Relaxed point defects in SrKSiTe3 (Cmcm)

Each is one defect in a periodic cell, named by the atoms that it adds and removes. Nearby atoms may have rearranged, and its site needn't be the most stable one. Unless it was free, the lattice is the bulk crystal's, which may come from another functional.

One Sr vacancy (K12Si12Sr11Te36, charge -2), relaxed in r2SCAN:
71
Lattice="-13.4234 0 0 -6.7117 11.7866 0 0 0 -17.8654" pbc="T T T"
Sr -15.654 3.927 -17.798
Si -0.076 0.019 -16.686
Si -6.668 3.99 -16.68
Si -13.397 7.79 -16.698
Te -2.245 1.13 -15.967
Te -8.767 5.196 -15.932
Te -4.638 5.311 -15.92
Te -13.297 5.381 -15.893
Te -11.316 9.022 -15.94
Te -15.367 9.054 -15.855
Te -6.751 9.395 -15.889
Te -11.507 1.201 -15.796
Te -6.708 1.665 -15.791
K -9.14 2.572 -13.532
K -4.31 2.683 -13.503
K -15.69 6.479 -13.51
K -10.998 6.501 -13.481
K -17.71 10.387 -13.549
K -9.107 10.451 -13.486
Te -6.698 1.558 -10.961
Te -6.705 9.416 -10.958
Te -11.344 1.193 -10.903
Te -2.069 1.213 -10.902
Te -8.78 5.131 -10.901
Te -4.637 5.15 -10.901
Te -13.397 5.472 -10.944
Te -15.483 9.059 -10.895
Te -11.35 9.065 -10.906
Si -13.42 0.006 -10.112
Si -6.702 3.932 -10.117
Si -13.414 7.854 -10.109
Sr -8.922 0.006 -8.938
Sr -15.642 3.937 -8.937
Sr -11.192 3.905 -8.934
Sr -8.931 7.861 -8.941
Sr -4.481 7.867 -8.938
Sr -11.196 11.781 -8.937
Si -6.707 3.926 -7.767
Si -13.415 7.851 -7.758
Si -6.71 11.782 -7.761
Te -8.773 2.726 -6.969
Te -4.635 2.722 -6.977
Te -11.346 6.632 -6.981
Te -15.491 6.655 -6.966
Te -18.056 10.59 -6.976
Te -8.778 10.574 -6.966
Te -13.43 2.372 -6.916
Te -6.697 6.308 -6.932
Te -13.418 10.225 -6.917
K -2.418 1.342 -4.389
K -8.992 5.307 -4.364
K -4.303 5.271 -4.393
K -11.031 9.094 -4.376
K -15.873 9.211 -4.35
K -11.022 1.398 -4.331
Te -13.434 10.117 -2.093
Te -13.482 2.395 -1.99
Te -8.659 2.728 -2.027
Te -6.594 6.402 -1.985
Te -15.474 6.581 -1.952
Te -18.187 10.607 -2.042
Te -4.607 2.755 -1.93
Te -11.344 6.479 -1.946
Te -8.939 10.648 -1.923
Si -6.69 3.988 -1.182
Si -13.382 7.794 -1.2
Si -6.783 11.772 -1.186
Sr -8.932 7.864 -0.071
Sr -11.067 3.708 -0.013
Sr -17.77 8.065 -0.004
Sr -11.497 11.775 -0.009

One Sr vacancy (K12Si12Sr11Te36, charge -1, atomic moments summing to 0.6 μB), relaxed in r2SCAN:
71
Lattice="-13.4234 0 0 -6.7117 11.7866 0 0 0 -17.8654" pbc="T T T"
Sr -15.661 3.949 -17.801
Sr -17.785 7.997 -17.845
Si -6.675 3.99 -16.683
Si -13.393 7.789 -16.696
Si -6.827 11.752 -16.715
Te -11.319 9.03 -15.952
Te -11.474 1.147 -15.92
Te -2.19 1.162 -15.921
Te -8.777 5.181 -15.936
Te -4.641 5.282 -15.895
Te -13.303 5.38 -15.886
Te -15.381 9.029 -15.852
Te -6.756 9.377 -15.88
Te -6.712 1.661 -15.791
K -9.097 2.591 -13.468
K -15.698 6.474 -13.456
K -17.713 10.367 -13.486
K -4.324 2.667 -13.436
K -10.999 6.518 -13.449
K -9.119 10.432 -13.434
Te -6.703 9.408 -10.951
Te -11.344 1.197 -10.916
Te -2.062 1.214 -10.898
Te -6.694 1.554 -10.948
Te -8.773 5.138 -10.893
Te -4.639 5.162 -10.893
Te -13.385 5.468 -10.939
Te -15.482 9.06 -10.889
Te -11.349 9.068 -10.897
Si -13.415 0.002 -10.115
Si -6.699 3.934 -10.114
Si -13.412 7.853 -10.108
Sr -8.922 0.006 -8.939
Sr -15.641 3.94 -8.941
Sr -11.183 3.904 -8.936
Sr -17.898 7.87 -8.929
Sr -8.929 7.858 -8.936
Sr -11.189 11.781 -8.934
Si -6.702 3.929 -7.764
Si -13.411 7.85 -7.758
Si -20.13 11.785 -7.762
Te -8.767 2.722 -6.976
Te -4.632 2.719 -6.982
Te -15.483 6.648 -6.972
Te -11.345 6.624 -6.987
Te -18.055 10.592 -6.969
Te -8.771 10.572 -6.971
Te -13.427 2.379 -6.927
Te -6.691 6.312 -6.933
Te -13.419 10.231 -6.927
K -11.018 1.408 -4.38
K -2.424 1.359 -4.438
K -9 5.306 -4.404
K -4.302 5.253 -4.425
K -11.058 9.128 -4.429
K -15.849 9.198 -4.407
Te -13.471 10.138 -2.066
Te -13.489 2.404 -1.996
Te -8.659 2.733 -2.029
Te -6.6 6.399 -1.991
Te -11.351 6.53 -1.973
Te -15.479 6.593 -1.956
Te -18.17 10.637 -1.958
Te -8.923 10.628 -1.952
Te -4.603 2.752 -1.916
Si -0.11 0.012 -1.196
Si -6.688 3.987 -1.184
Si -13.396 7.799 -1.193
Sr -11.063 3.777 -0.071
Sr -8.938 7.845 -0.072
Sr -11.502 11.783 -0.004

One Si vacancy (K12Si11Sr12Te36, charge +2), relaxed in r2SCAN:
71
Lattice="-13.4234 0 0 -6.7117 11.7866 0 0 0 -17.8654" pbc="T T T"
Sr -2.309 3.923 -17.753
Sr -9.018 7.598 -17.779
Sr -8.803 0.06 -17.73
Si -6.691 3.877 -16.69
Si -13.428 7.794 -16.712
Te -6.634 11.537 -16.526
Te -8.895 4.85 -15.89
Te -4.765 5.309 -15.875
Te -13.386 5.419 -15.884
Te -15.528 9.003 -15.937
Te -11.375 9.035 -15.897
Te -2.23 1.072 -15.823
Te -11.281 1.418 -15.806
Te -6.456 1.526 -15.802
K -11.056 6.404 -13.309
K -15.754 6.5 -13.319
K -17.635 10.463 -13.27
K -8.886 2.478 -13.228
K -4.285 2.733 -13.235
K -9.358 10.458 -13.173
Te -6.725 9.407 -11.013
Te -11.366 1.218 -10.909
Te -2.079 1.214 -10.855
Te -6.607 1.523 -10.881
Te -8.765 5.094 -10.89
Te -4.655 5.198 -10.86
Te -13.438 5.442 -10.916
Te -11.395 9.03 -10.86
Te -15.499 9.06 -10.88
Si -6.684 3.921 -10.08
Si -13.455 7.823 -10.083
Si -6.713 11.778 -10.128
Sr -8.941 7.821 -8.957
Sr -8.925 0.01 -8.943
Sr -11.206 3.905 -8.917
Sr -2.251 3.934 -8.909
Sr -4.507 7.878 -8.915
Sr -11.178 11.728 -8.867
Si -6.714 11.766 -7.767
Si -6.718 3.921 -7.732
Si -13.459 7.838 -7.734
Te -8.779 2.7 -6.965
Te -4.659 2.692 -6.96
Te -15.522 6.625 -6.957
Te -11.376 6.636 -6.979
Te -8.738 10.5 -6.956
Te -18.058 10.589 -6.974
Te -13.456 2.359 -6.927
Te -6.731 6.31 -6.92
Te -13.472 10.225 -6.916
K -2.442 1.283 -4.561
K -11.045 1.377 -4.552
K -9.115 5.27 -4.551
K -15.869 9.156 -4.557
K -11.087 9.219 -4.569
K -4.367 5.241 -4.548
Te -15.348 6.443 -2.064
Te -13.57 2.295 -1.975
Te -8.746 2.643 -1.98
Te -6.755 6.276 -1.968
Te -11.305 6.716 -2.014
Te -13.542 10.194 -2.028
Te -4.608 2.704 -1.935
Te -8.666 10.316 -1.854
Te -17.943 10.64 -1.837
Si -6.692 11.712 -1.296
Si -6.707 3.873 -1.173
Si -13.422 7.822 -1.196
Sr -11.246 3.937 -0.189
Sr -17.706 7.707 -0.247
Sr -11.222 11.657 -0.124

One Si vacancy (K12Si11Sr12Te36, charge -2), relaxed in r2SCAN:
71
Lattice="-13.4234 0 0 -6.7117 11.7866 0 0 0 -17.8654" pbc="T T T"
Sr -2.229 3.893 -17.842
Sr -9.117 0.061 -17.739
Sr -11.165 3.828 -17.658
Si -6.668 3.997 -16.722
Si -13.445 7.82 -16.685
Te -6.645 9.679 -16.421
Te -2.003 1.057 -16.316
Te -6.631 1.614 -15.915
Te -4.615 5.223 -15.919
Te -8.661 5.29 -15.895
Te -15.501 9.043 -15.913
Te -11.378 9.051 -15.923
Te -13.444 5.463 -15.802
Te -11.14 1.392 -15.694
K -4.106 2.501 -13.677
K -8.84 10.495 -13.74
K -17.866 10.551 -13.652
K -8.962 2.639 -13.499
K -11.021 6.473 -13.461
K -15.811 6.557 -13.435
Te -6.668 1.54 -10.974
Te -6.703 9.419 -10.98
Te -11.359 1.216 -10.89
Te -2.073 1.197 -10.909
Te -8.771 5.13 -10.886
Te -4.63 5.115 -10.931
Te -13.416 5.492 -10.931
Te -15.487 9.083 -10.905
Te -11.349 9.069 -10.926
Si -13.418 0.009 -10.111
Si -6.694 3.911 -10.125
Si -13.417 7.88 -10.105
Sr -8.934 0.015 -8.951
Sr -8.937 7.875 -8.952
Sr -4.486 7.852 -8.964
Sr -15.648 3.928 -8.937
Sr -11.195 3.921 -8.921
Sr -11.202 11.768 -8.93
Si -6.704 3.909 -7.773
Si -13.434 7.875 -7.752
Si -6.724 11.773 -7.757
Te -8.773 2.712 -6.962
Te -4.633 2.708 -6.97
Te -6.717 6.299 -6.95
Te -15.503 6.666 -6.97
Te -11.357 6.665 -6.972
Te -18.067 10.577 -6.981
Te -13.43 2.369 -6.905
Te -13.457 10.244 -6.892
Te -8.79 10.576 -6.947
K -4.341 5.261 -4.464
K -9.127 5.257 -4.425
K -2.225 1.357 -4.265
K -11.094 9.19 -4.329
K -15.993 9.255 -4.287
K -11.182 1.314 -4.249
Te -6.718 6.328 -2.097
Te -4.66 2.742 -2.015
Te -15.448 6.541 -2.031
Te -13.526 10.186 -1.981
Te -8.785 2.734 -1.946
Te -11.373 6.547 -1.929
Te -8.842 10.549 -1.94
Te -18.212 10.622 -1.814
Te -13.397 2.144 -1.607
Si -6.714 3.963 -1.218
Si -13.431 7.795 -1.179
Si -7.04 11.584 -0.392
Sr -17.86 7.859 -0.133
Sr -8.936 7.878 -0.066
Sr -11.258 11.769 -0.071

One Si vacancy (K12Si11Sr12Te36, charge -4), relaxed in r2SCAN:
71
Lattice="-13.4234 0 0 -6.7117 11.7866 0 0 0 -17.8654" pbc="T T T"
Sr -2.199 3.854 -17.85
Sr -11.248 3.813 -17.842
Si -6.72 3.957 -16.761
Si -13.413 7.841 -16.656
Te -11.322 1.222 -15.982
Te -2.097 1.242 -16.022
Te -6.711 1.564 -15.978
Te -8.775 5.177 -15.992
Te -4.667 5.171 -15.966
Te -6.674 9.302 -16.046
Te -15.476 9.059 -15.888
Te -11.362 9.081 -15.88
Te -13.417 5.469 -15.793
K -8.83 10.522 -13.762
K -9.159 2.524 -13.711
K -4.252 2.502 -13.713
K -17.939 10.493 -13.739
K -15.883 6.512 -13.536
K -10.944 6.522 -13.542
Te -6.707 1.546 -10.992
Te -6.705 9.416 -10.968
Te -11.35 1.205 -10.911
Te -2.071 1.208 -10.907
Te -8.786 5.122 -10.909
Te -4.637 5.117 -10.918
Te -13.416 5.494 -10.95
Te -15.495 9.068 -10.909
Te -11.352 9.069 -10.919
Si -13.421 0.007 -10.115
Si -6.711 3.914 -10.134
Si -13.42 7.874 -10.108
Sr -8.933 7.871 -8.954
Sr -4.491 7.857 -8.951
Sr -8.933 0.005 -8.942
Sr -15.644 3.93 -8.938
Sr -11.201 3.917 -8.934
Sr -11.201 11.781 -8.943
Si -6.714 3.913 -7.783
Si -13.425 7.871 -7.757
Si -6.712 11.78 -7.767
Te -8.78 2.717 -6.969
Te -4.641 2.72 -6.976
Te -15.498 6.669 -6.968
Te -11.348 6.668 -6.977
Te -18.062 10.579 -6.974
Te -8.783 10.58 -6.972
Te -13.43 2.374 -6.919
Te -6.719 6.294 -6.94
Te -13.427 10.236 -6.896
K -9.19 5.267 -4.368
K -4.262 5.28 -4.373
K -2.196 1.297 -4.167
K -15.891 9.281 -4.201
K -10.956 9.264 -4.188
K -11.285 1.27 -4.144
Te -6.723 6.319 -2.117
Te -8.778 2.708 -2.028
Te -4.663 2.726 -2.031
Te -15.459 6.607 -1.954
Te -11.356 6.604 -1.912
Te -13.424 10.223 -1.941
Te -18.039 10.539 -1.887
Te -8.804 10.572 -1.905
Te -13.451 2.458 -1.848
Si -6.724 3.946 -1.257
Si -13.412 7.83 -1.152
Sr -17.934 7.925 -0.062
Si -6.715 11.785 -0.056
Sr -4.37 0.007 -0.029
Sr -8.882 7.969 -0.049
Sr -15.772 11.783 -0.01

One Si vacancy (K12Si11Sr12Te36, charge +1, atomic moments summing to 0.6 μB), loosely relaxed in r2SCAN:
71
Lattice="-13.4234 0 0 -6.7117 11.7866 0 0 0 -17.8654" pbc="T T T"
Sr -15.489 11.738 -17.863
Sr -11.119 3.823 -17.81
Sr -2.274 3.828 -17.702
Si -6.668 3.967 -16.708
Si -13.427 7.728 -16.732
Te -6.761 11.615 -16.314
Te -15.508 8.953 -15.977
Te -11.42 9.065 -15.977
Te -2.628 1.042 -15.874
Te -6.564 1.585 -15.88
Te -8.736 5.156 -15.882
Te -4.683 5.293 -15.888
Te -10.902 1.192 -15.805
Te -13.367 5.38 -15.817
K -15.75 6.495 -13.357
K -11.037 6.479 -13.353
K -8.924 2.623 -13.329
K -4.337 2.716 -13.296
K -17.564 10.481 -13.307
K -9.336 10.482 -13.25
Te -6.716 9.423 -11.005
Te -11.371 1.234 -10.9
Te -2.086 1.21 -10.86
Te -6.654 1.532 -10.905
Te -8.779 5.119 -10.86
Te -4.665 5.189 -10.861
Te -13.416 5.447 -10.919
Te -15.501 9.044 -10.871
Te -11.389 9.048 -10.86
Si -0.002 0.004 -10.115
Si -6.7 3.922 -10.085
Si -13.444 7.823 -10.081
Sr -8.936 0.009 -8.95
Sr -8.933 7.848 -8.951
Sr -11.201 3.908 -8.901
Sr -2.249 3.926 -8.925
Sr -4.509 7.874 -8.91
Sr -11.191 11.755 -8.871
Si -6.716 11.776 -7.759
Si -6.715 3.914 -7.737
Si -13.445 7.838 -7.735
Te -8.774 2.687 -6.961
Te -4.648 2.702 -6.955
Te -15.508 6.614 -6.967
Te -11.36 6.637 -6.978
Te -18.056 10.597 -6.973
Te -13.451 2.367 -6.913
Te -6.738 6.305 -6.923
Te -13.468 10.22 -6.906
Te -8.751 10.529 -6.947
K -2.378 1.324 -4.47
K -11.075 1.355 -4.456
K -9.098 5.226 -4.516
K -4.384 5.249 -4.53
K -15.903 9.114 -4.536
K -11.055 9.128 -4.523
Te -15.395 6.353 -2.06
Te -13.524 10.032 -2.125
Te -8.719 2.669 -1.974
Te -4.601 2.773 -1.987
Te -6.759 6.33 -2.022
Te -11.328 6.509 -1.998
Te -13.466 2.316 -1.853
Te -8.714 10.475 -1.908
Te -18.041 10.608 -1.814
Si -6.691 3.937 -1.194
Si -13.423 7.674 -1.222
Si -6.722 11.737 -1.064
Sr -11.333 11.691 -0.256
Sr -17.723 7.699 -0.248
Sr -9.05 7.74 -0.042

One Si vacancy (K12Si11Sr12Te36, charge -1, atomic moments summing to 0.6 μB), relaxed in r2SCAN:
71
Lattice="-13.4234 0 0 -6.7117 11.7866 0 0 0 -17.8654" pbc="T T T"
Sr -15.699 11.781 -17.863
Sr -11.147 3.828 -17.688
Sr -2.263 3.837 -17.721
Si -6.698 3.998 -16.703
Si -13.437 7.79 -16.696
Te -6.718 10.018 -16.636
Te -6.681 1.602 -15.906
Te -8.703 5.291 -15.898
Te -4.683 5.273 -15.89
Te -15.495 9.035 -15.934
Te -11.382 9.045 -15.946
Te -2.485 1.303 -15.795
Te -13.425 5.437 -15.801
Te -10.967 1.33 -15.745
K -9.023 10.535 -13.572
K -17.76 10.549 -13.545
K -8.976 2.691 -13.404
K -4.407 2.676 -13.386
K -15.792 6.51 -13.407
K -11.037 6.504 -13.428
Te -6.691 9.434 -10.986
Te -11.349 1.229 -10.879
Te -2.065 1.217 -10.886
Te -6.701 1.562 -10.903
Te -8.771 5.17 -10.861
Te -4.649 5.168 -10.86
Te -13.408 5.486 -10.931
Te -15.492 9.079 -10.899
Te -11.353 9.087 -10.921
Si -13.414 0.02 -10.105
Si -6.71 3.945 -10.075
Si -13.415 7.877 -10.119
Sr -8.93 7.899 -8.951
Sr -8.94 0.013 -8.923
Sr -4.474 0.002 -8.923
Sr -15.644 3.931 -8.933
Sr -11.188 3.926 -8.921
Sr -4.487 7.879 -8.928
Si -13.418 7.866 -7.769
Si -6.71 11.781 -7.752
Si -6.713 3.939 -7.727
Te -4.637 2.725 -6.958
Te -15.48 6.644 -6.979
Te -11.346 6.654 -6.991
Te -18.061 10.585 -6.957
Te -8.777 10.583 -6.951
Te -13.425 2.381 -6.91
Te -8.776 2.721 -6.937
Te -6.731 6.332 -6.916
Te -13.428 10.241 -6.92
K -4.35 5.283 -4.457
K -15.792 9.129 -4.458
K -2.294 1.39 -4.352
K -9.114 5.286 -4.441
K -11.099 9.125 -4.44
K -11.13 1.382 -4.342
Te -6.723 6.322 -2.062
Te -8.819 10.445 -2.142
Te -18.01 10.459 -2.118
Te -8.776 2.732 -1.964
Te -4.648 2.736 -1.981
Te -15.486 6.509 -1.957
Te -13.455 10.149 -2.012
Te -11.394 6.501 -1.942
Te -13.424 1.976 -1.503
Si -6.713 3.954 -1.194
Si -13.443 7.758 -1.182
Si -6.71 11.26 -1.002
Sr -8.965 7.87 -0.083
Sr -4.483 7.861 -0.078
Sr -11.175 11.755 -0.064

One Si vacancy (K12Si11Sr12Te36, charge -3, atomic moments summing to 0.5 μB), relaxed in r2SCAN:
71
Lattice="-13.4234 0 0 -6.7117 11.7866 0 0 0 -17.8654" pbc="T T T"
Sr -11.216 3.853 -17.836
Sr -2.217 3.878 -17.828
Si -6.717 3.963 -16.74
Si -13.415 7.838 -16.664
Te -6.687 9.463 -16.191
Te -11.379 1.186 -16.078
Te -2.045 1.194 -16.088
Te -8.768 5.19 -15.954
Te -6.713 1.574 -15.939
Te -4.67 5.19 -15.935
Te -15.48 9.054 -15.9
Te -11.362 9.073 -15.89
Te -13.413 5.466 -15.806
K -9.219 2.503 -13.692
K -4.202 2.49 -13.69
K -17.933 10.491 -13.719
K -8.855 10.507 -13.731
K -15.842 6.519 -13.49
K -10.985 6.528 -13.491
Te -6.707 1.542 -11.004
Te -6.703 9.417 -10.977
Te -11.348 1.206 -10.918
Te -2.072 1.208 -10.909
Te -8.788 5.116 -10.92
Te -4.637 5.114 -10.929
Te -13.415 5.495 -10.944
Te -15.495 9.071 -10.914
Te -11.355 9.074 -10.926
Si -13.42 0.009 -10.124
Si -6.71 3.91 -10.145
Si -13.421 7.879 -10.106
Sr -8.936 7.867 -8.963
Sr -4.488 7.852 -8.957
Sr -8.927 0.006 -8.947
Sr -15.648 3.934 -8.938
Sr -11.197 3.92 -8.934
Sr -11.207 11.782 -8.945
Si -6.712 3.909 -7.791
Si -13.423 7.876 -7.753
Si -6.712 11.779 -7.772
Te -8.779 2.716 -6.97
Te -4.64 2.718 -6.976
Te -6.721 6.293 -6.951
Te -15.496 6.671 -6.967
Te -11.346 6.671 -6.974
Te -18.062 10.58 -6.982
Te -8.782 10.58 -6.976
Te -13.43 2.372 -6.921
Te -13.427 10.242 -6.889
K -9.151 5.26 -4.407
K -4.296 5.269 -4.41
K -11.269 1.281 -4.181
K -2.202 1.296 -4.185
K -15.93 9.294 -4.214
K -10.911 9.281 -4.208
Te -6.723 6.317 -2.097
Te -8.776 2.715 -2.014
Te -4.658 2.732 -2.004
Te -15.456 6.593 -1.971
Te -13.421 10.214 -1.963
Te -11.363 6.596 -1.944
Te -18.092 10.589 -1.819
Te -8.748 10.603 -1.819
Te -13.444 2.318 -1.719
Si -6.723 3.947 -1.237
Si -13.415 7.825 -1.161
Sr -17.915 7.901 -0.079
Sr -8.917 7.929 -0.06
Sr -4.409 0.004 -0.019
Sr -15.73 11.785 -0.015
Si -6.713 11.779 -0.035

One Te vacancy (K12Si12Sr12Te35, charge +2), relaxed in r2SCAN:
71
Lattice="-13.4234 0 0 -6.7117 11.7866 0 0 0 -17.8654" pbc="T T T"
Sr -4.541 0.062 -17.773
Sr -8.929 7.739 -17.713
Si -7.474 11.357 -17.156
Si -6.764 3.881 -16.665
Si -13.417 7.899 -16.718
Te -2.018 1.259 -15.893
Te -8.893 4.989 -15.87
Te -4.713 5.124 -15.881
Te -13.421 5.499 -15.91
Te -15.527 9.07 -15.931
Te -11.364 9.094 -15.881
Te -6.794 1.506 -15.792
Te -6.696 9.417 -15.85
K -4.392 2.593 -13.306
K -15.763 6.479 -13.345
K -11.039 6.527 -13.325
K -9.133 10.425 -13.28
K -8.993 2.639 -13.208
K -17.7 10.277 -13.211
Te -11.358 1.187 -10.956
Te -13.401 5.447 -10.953
Te -2.061 1.221 -10.904
Te -6.687 1.56 -10.894
Te -8.751 5.195 -10.873
Te -4.639 5.165 -10.9
Te -15.473 9.038 -10.87
Te -11.358 9.064 -10.873
Te -6.731 9.389 -10.911
Si -6.695 3.959 -10.09
Si -13.406 7.822 -10.098
Si -6.714 11.785 -10.115
Sr -11.173 3.913 -8.959
Sr -15.646 3.94 -8.94
Sr -4.484 7.844 -8.903
Sr -8.954 7.87 -8.878
Sr -15.644 11.778 -8.942
Sr -11.178 11.785 -8.915
Si -13.402 0.019 -7.758
Si -6.703 3.951 -7.741
Si -13.424 7.828 -7.75
Te -8.759 2.711 -6.985
Te -4.642 2.727 -6.97
Te -15.486 6.624 -6.954
Te -11.372 6.597 -6.962
Te -18.062 10.576 -6.969
Te -13.405 2.402 -6.937
Te -6.72 6.327 -6.891
Te -13.417 10.226 -6.95
Te -8.748 10.605 -6.922
K -10.976 1.374 -4.598
K -2.427 1.444 -4.569
K -15.757 9.207 -4.578
K -11.043 9.194 -4.614
K -9.106 5.249 -4.536
K -4.364 5.295 -4.503
Te -13.404 2.474 -2.082
Te -13.325 10.286 -2.082
Te -4.681 2.7 -1.951
Te -6.771 6.28 -1.974
Te -15.441 6.685 -2.003
Te -11.281 6.782 -2.005
Te -17.94 10.613 -1.966
Te -8.831 2.687 -1.928
Te -8.667 10.6 -1.646
Si -13.175 0.157 -1.263
Si -13.391 7.916 -1.205
Si -6.753 3.898 -1.148
Sr -11.22 4.128 -0.17
Sr -15.453 11.718 -0.109
Sr -2.285 4.001 -0.032
Sr -4.479 7.8 -0.044

One Te vacancy (K12Si12Sr12Te35, charge -2), relaxed in r2SCAN:
71
Lattice="-13.4234 0 0 -6.7117 11.7866 0 0 0 -17.8654" pbc="T T T"
Sr -17.86 7.8 -17.801
Sr -9.02 7.829 -17.797
Sr -15.594 11.777 -17.813
Si -13.414 0.008 -16.73
Si -13.448 7.552 -16.526
Si -6.68 3.906 -16.113
Te -2.043 1.248 -15.978
Te -11.394 1.298 -15.951
Te -11.435 9.102 -15.967
Te -6.605 1.207 -15.872
Te -9.255 5.248 -15.931
Te -4.186 5.184 -15.92
Te -15.495 9.08 -15.944
Te -6.71 9.426 -15.87
K -8.883 2.704 -13.645
K -4.43 2.659 -13.578
K -15.647 6.604 -13.557
K -11.243 6.604 -13.582
K -9.188 10.438 -13.564
K -17.686 10.477 -13.552
Te -13.424 5.489 -10.981
Te -6.71 9.425 -10.976
Te -11.361 1.225 -10.938
Te -2.081 1.212 -10.926
Te -6.706 1.576 -10.943
Te -8.788 5.148 -10.907
Te -4.65 5.153 -10.911
Te -15.503 9.075 -10.905
Te -11.365 9.079 -10.911
Si -13.426 0.016 -10.136
Si -6.717 3.956 -10.106
Si -13.431 7.87 -10.129
Sr -8.947 0.027 -8.965
Sr -15.657 3.936 -8.962
Sr -11.2 3.929 -8.955
Sr -8.937 7.874 -8.96
Sr -4.49 0.012 -8.947
Sr -4.499 7.862 -8.945
Si -0.006 0.011 -7.782
Si -6.719 3.947 -7.755
Si -13.432 7.852 -7.778
Te -8.787 2.735 -6.965
Te -4.646 2.741 -6.968
Te -15.498 6.644 -6.982
Te -11.355 6.655 -6.99
Te -13.442 10.24 -6.951
Te -18.065 10.597 -6.987
Te -8.784 10.588 -6.981
Te -13.433 2.385 -6.929
Te -6.731 6.327 -6.905
K -10.959 1.336 -4.386
K -2.462 1.358 -4.39
K -15.781 9.171 -4.4
K -11.102 9.186 -4.41
K -9.021 5.281 -4.292
K -4.433 5.294 -4.296
Te -13.415 2.349 -2.086
Te -15.482 6.626 -2.001
Te -11.395 6.653 -2.008
Te -13.448 10.197 -2.001
Te -18.028 10.548 -1.961
Te -8.734 10.516 -2.023
Te -8.687 2.699 -1.871
Te -4.705 2.722 -1.895
Te -6.732 6.251 -1.79
Si -6.688 11.746 -1.22
Si -13.446 7.834 -1.031
Si -6.698 3.904 -0.728
Sr -11.154 3.916 -0.155
Sr -2.241 3.89 -0.138
Sr -11.184 11.745 -0.048

One Te vacancy (K12Si12Sr12Te35, charge +1, atomic moments summing to 0.5 μB), loosely relaxed in r2SCAN:
71
Lattice="-13.4234 0 0 -6.7117 11.7866 0 0 0 -17.8654" pbc="T T T"
Sr -2.28 3.988 -17.859
Sr -4.344 0.021 -17.825
Sr -8.908 7.936 -17.8
Si -7.709 11.222 -17.009
Si -6.76 3.913 -16.679
Si -13.408 7.904 -16.703
Te -6.756 1.519 -15.853
Te -8.877 5.073 -15.927
Te -4.713 5.143 -15.866
Te -13.408 5.508 -15.879
Te -15.519 9.066 -15.914
Te -11.37 9.116 -15.861
Te -1.927 1.378 -15.752
Te -6.611 9.359 -15.753
K -4.369 2.559 -13.366
K -15.776 6.47 -13.372
K -11.016 6.542 -13.369
K -8.932 2.684 -13.285
K -9.061 10.448 -13.332
K -17.686 10.287 -13.234
Te -11.332 1.2 -10.961
Te -2.043 1.231 -10.891
Te -6.68 1.553 -10.906
Te -4.631 5.147 -10.89
Te -8.747 5.178 -10.869
Te -13.391 5.457 -10.947
Te -15.469 9.042 -10.867
Te -11.349 9.073 -10.881
Te -6.709 9.395 -10.908
Si -13.402 0.008 -10.123
Si -6.69 3.944 -10.086
Si -13.397 7.833 -10.099
Sr -11.167 3.911 -8.953
Sr -4.458 0.004 -8.922
Sr -15.638 3.944 -8.928
Sr -4.479 7.843 -8.904
Sr -8.941 7.869 -8.898
Sr -15.635 11.785 -8.94
Si -13.391 0.021 -7.769
Si -13.415 7.839 -7.751
Si -6.705 3.934 -7.737
Te -8.765 2.705 -6.969
Te -4.636 2.721 -6.968
Te -15.48 6.64 -6.953
Te -11.357 6.606 -6.978
Te -18.048 10.583 -6.975
Te -8.742 10.602 -6.976
Te -13.398 2.402 -6.94
Te -6.717 6.314 -6.9
Te -13.417 10.233 -6.949
K -11.022 9.211 -4.606
K -11.071 1.345 -4.478
K -2.399 1.413 -4.523
K -9.11 5.256 -4.502
K -4.353 5.289 -4.466
K -15.778 9.239 -4.494
Te -8.784 10.516 -2.189
Te -13.315 10.284 -2.065
Te -4.676 2.72 -1.951
Te -6.767 6.3 -2
Te -15.443 6.683 -1.99
Te -11.293 6.765 -1.997
Te -13.469 2.372 -1.937
Te -8.829 2.7 -1.935
Te -18.049 10.627 -1.843
Si -6.747 3.922 -1.16
Si -13.39 7.913 -1.194
Si -6.784 11.748 -1.224
Sr -11.233 4.113 -0.161
Sr -15.455 11.714 -0.116
Sr -4.492 7.812 -0.029

One Te vacancy (K12Si12Sr12Te35, charge -1, atomic moments summing to 0.4 μB), relaxed in r2SCAN:
71
Lattice="-13.4234 0 0 -6.7117 11.7866 0 0 0 -17.8654" pbc="T T T"
Sr -11.203 11.749 -17.859
Sr -8.983 7.848 -17.804
Sr -4.459 7.831 -17.824
Sr -15.609 11.763 -17.795
Si -13.421 0.034 -16.7
Si -6.691 3.896 -16.473
Si -13.438 7.521 -16.504
Te -11.384 1.307 -15.923
Te -2.058 1.271 -15.942
Te -8.967 5.17 -15.917
Te -4.443 5.163 -15.901
Te -15.493 9.039 -15.923
Te -11.409 9.058 -15.932
Te -6.703 9.442 -15.862
Te -6.653 1.387 -15.834
K -9.008 2.614 -13.493
K -4.338 2.604 -13.47
K -15.756 6.576 -13.498
K -11.118 6.56 -13.54
K -9.158 10.431 -13.505
K -17.698 10.455 -13.496
Te -13.423 5.487 -10.999
Te -6.707 9.417 -10.976
Te -11.361 1.222 -10.927
Te -2.076 1.211 -10.913
Te -6.704 1.569 -10.941
Te -8.784 5.154 -10.911
Te -4.649 5.156 -10.912
Te -15.501 9.078 -10.902
Te -11.366 9.082 -10.914
Si -13.424 0.007 -10.134
Si -6.715 3.953 -10.113
Si -13.429 7.866 -10.135
Sr -8.945 0.023 -8.953
Sr -15.655 3.941 -8.964
Sr -11.199 3.935 -8.959
Sr -8.941 7.876 -8.959
Sr -4.489 0.007 -8.939
Sr -4.495 7.863 -8.943
Si -0.004 0.007 -7.78
Si -6.718 3.949 -7.761
Si -13.43 7.854 -7.782
Te -8.785 2.735 -6.975
Te -4.644 2.74 -6.981
Te -15.494 6.644 -6.985
Te -11.357 6.652 -6.993
Te -18.069 10.587 -6.985
Te -8.778 10.582 -6.977
Te -13.432 2.39 -6.944
Te -6.733 6.331 -6.919
Te -13.441 10.238 -6.947
K -11.025 1.344 -4.436
K -2.403 1.355 -4.435
K -9.083 5.289 -4.379
K -4.373 5.297 -4.386
K -15.778 9.182 -4.406
K -11.103 9.193 -4.411
Te -13.422 2.399 -2.017
Te -4.671 2.693 -1.957
Te -15.485 6.632 -1.961
Te -11.373 6.652 -1.953
Te -13.446 10.194 -1.952
Te -8.755 10.559 -1.97
Te -8.716 2.666 -1.947
Te -6.732 6.273 -1.909
Te -18.042 10.587 -1.938
Si -13.412 0.002 -1.186
Si -6.7 3.901 -1.005
Si -13.439 7.828 -0.996
Sr -11.106 3.928 -0.114
Sr -2.287 3.924 -0.084
